Relaxed structures: Li3YAs2

In Li3YAs2, every Y atom was replaced by Sc or Lu. Each began in the structure of Li3YAs2, and the atoms and the lattice relaxed within its symmetry.

Li3YAs2 (P-3m1), relaxed in LDA (GPAW):
{"group": "P-3m1", "cell": {"a": 4.15, "c": 6.627}, "sites": [["As", "2d", "1/3", "2/3", 0.7502], ["Li", "1a", 0, 0, 0], ["Li", "2d", "1/3", "2/3", 0.1482], ["Y", "1b", 0, 0, 0.5]]}

Li3YAs2 (P-3m1), relaxed in vdW-DF2 (VASP):
{"group": "P-3m1", "cell": {"a": 4.307, "c": 6.942}, "sites": [["As", "2d", "1/3", "2/3", 0.7521], ["Li", "1a", 0, 0, 0], ["Li", "2d", "1/3", "2/3", 0.1479], ["Y", "1b", 0, 0, 0.5]]}

Li3YAs2 (P-3m1), relaxed in LC-ωPBE (VASP):
{"group": "P-3m1", "cell": {"a": 4.183, "c": 6.738}, "sites": [["As", "2d", "1/3", "2/3", 0.7518], ["Li", "1a", 0, 0, 0], ["Li", "2d", "1/3", "2/3", 0.144], ["Y", "1b", 0, 0, 0.5]]}

Li3YAs2 (P-3m1), relaxed in optB88-vdW (SIESTA):
{"group": "P-3m1", "cell": {"a": 4.243, "c": 6.79}, "sites": [["As", "2d", "1/3", "2/3", 0.7495], ["Li", "1a", 0, 0, 0], ["Li", "2d", "1/3", "2/3", 0.1481], ["Y", "1b", 0, 0, 0.5]]}

Li3ScAs2 (P-3m1), relaxed in vdW-DF2 (VASP):
{"group": "P-3m1", "cell": {"a": 4.213, "c": 6.658}, "sites": [["As", "2d", "1/3", "2/3", 0.7408], ["Li", "1a", 0, 0, 0], ["Li", "2d", "1/3", "2/3", 0.1573], ["Sc", "1b", 0, 0, 0.5]]}

Li3ScAs2 (P-3m1), relaxed in optB88-vdW (SIESTA):
{"group": "P-3m1", "cell": {"a": 4.16, "c": 6.491}, "sites": [["As", "2d", "1/3", "2/3", 0.738], ["Li", "1a", 0, 0, 0], ["Li", "2d", "1/3", "2/3", 0.1582], ["Sc", "1b", 0, 0, 0.5]]}

Li3LuAs2 (P-3m1), relaxed in LDA (GPAW):
{"group": "P-3m1", "cell": {"a": 4.106, "c": 6.513}, "sites": [["As", "2d", "1/3", "2/3", 0.7452], ["Li", "1a", 0, 0, 0], ["Li", "2d", "1/3", "2/3", 0.1511], ["Lu", "1b", 0, 0, 0.5]]}

Li3LuAs2 (P-3m1), relaxed in vdW-DF2 (VASP):
{"group": "P-3m1", "cell": {"a": 4.274, "c": 6.852}, "sites": [["As", "2d", "1/3", "2/3", 0.7483], ["Li", "1a", 0, 0, 0], ["Li", "2d", "1/3", "2/3", 0.1502], ["Lu", "1b", 0, 0, 0.5]]}

Li3LuAs2 (P-3m1), relaxed in optB88-vdW (SIESTA):
{"group": "P-3m1", "cell": {"a": 4.204, "c": 6.695}, "sites": [["As", "2d", "1/3", "2/3", 0.7456], ["Li", "1a", 0, 0, 0], ["Li", "2d", "1/3", "2/3", 0.1508], ["Lu", "1b", 0, 0, 0.5]]}

Li3ScAs2 (P-3m1), held on the lattice of Li3YAs2, relaxed in r2SCAN (VASP):
{"group": "P-3m1", "cell": {"a": 4.215, "c": 6.765}, "sites": [["As", "2d", "1/3", "2/3", 0.7363], ["Li", "1a", 0, 0, 0], ["Li", "2d", "1/3", "2/3", 0.1637], ["Sc", "1b", 0, 0, 0.5]]}

Li3ScAs2 (P-3m1), held on the lattice of Li3YAs2, relaxed in PBEsol (VASP):
{"group": "P-3m1", "cell": {"a": 4.194, "c": 6.693}, "sites": [["As", "2d", "1/3", "2/3", 0.7341], ["Li", "1a", 0, 0, 0], ["Li", "2d", "1/3", "2/3", 0.1637], ["Sc", "1b", 0, 0, 0.5]]}

Li3ScAs2 (P-3m1), held on the lattice of Li3YAs2, relaxed in vdW-DF2 (VASP):
{"group": "P-3m1", "cell": {"a": 4.308, "c": 6.942}, "sites": [["As", "2d", "1/3", "2/3", 0.7374], ["Li", "1a", 0, 0, 0], ["Li", "2d", "1/3", "2/3", 0.1654], ["Sc", "1b", 0, 0, 0.5]]}

Li3ScAs2 (P-3m1), held on the lattice of Li3YAs2, relaxed in optB88-vdW (SIESTA):
{"group": "P-3m1", "cell": {"a": 4.243, "c": 6.788}, "sites": [["As", "2d", "1/3", "2/3", 0.7344], ["Li", "1a", 0, 0, 0], ["Li", "2d", "1/3", "2/3", 0.1633], ["Sc", "1b", 0, 0, 0.5]]}
